Relaxed crystal structures

Li6Mn4Sb5 (I-4), relaxed in r2SCAN:
{"group": "I-4", "cell": {"a": 10.26, "c": 6.48}, "sites": [["Li", "2a", 0, 0, 0], ["Mn", "8g", 0.1997, 0.3996, -0.0034], ["Sb", "2c", 0, 0.5, 0.25], ["Sb", "8g", 0.2034, 0.8974, 0.2575], ["Li", "2b", 0, 0, 0.5], ["Li", "8g", 0.205, 0.4023, 0.4993]]}

Li4Mn2Sb3 (Cmc21), relaxed in r2SCAN:
{"group": "Cmc2_1", "cell": {"a": 13.792, "b": 7.978, "c": 6.913}, "sites": [["Li", "4a", 0, 0.3308, 0], ["Mn", "8b", 0.3331, 0.333, 0.0091], ["Sb", "4a", 0, 0.328, 0.4269], ["Sb", "8b", 0.3301, 0.3371, 0.41], ["Li", "4a", 0, 0.0058, 0.2165], ["Li", "8b", 0.3398, -0.0028, 0.2167]]}

Li6Mn4Sb5 (I-4), relaxed in PBE:
{"group": "I-4", "cell": {"a": 10.123, "c": 6.443}, "sites": [["Li", "2a", 0, 0, 0], ["Mn", "8g", 0.1992, 0.4002, -0.0036], ["Sb", "2c", 0, 0.5, 0.25], ["Sb", "8g", 0.2052, 0.8959, 0.2591], ["Li", "2b", 0, 0, 0.5], ["Li", "8g", 0.2048, 0.404, 0.4977]]}
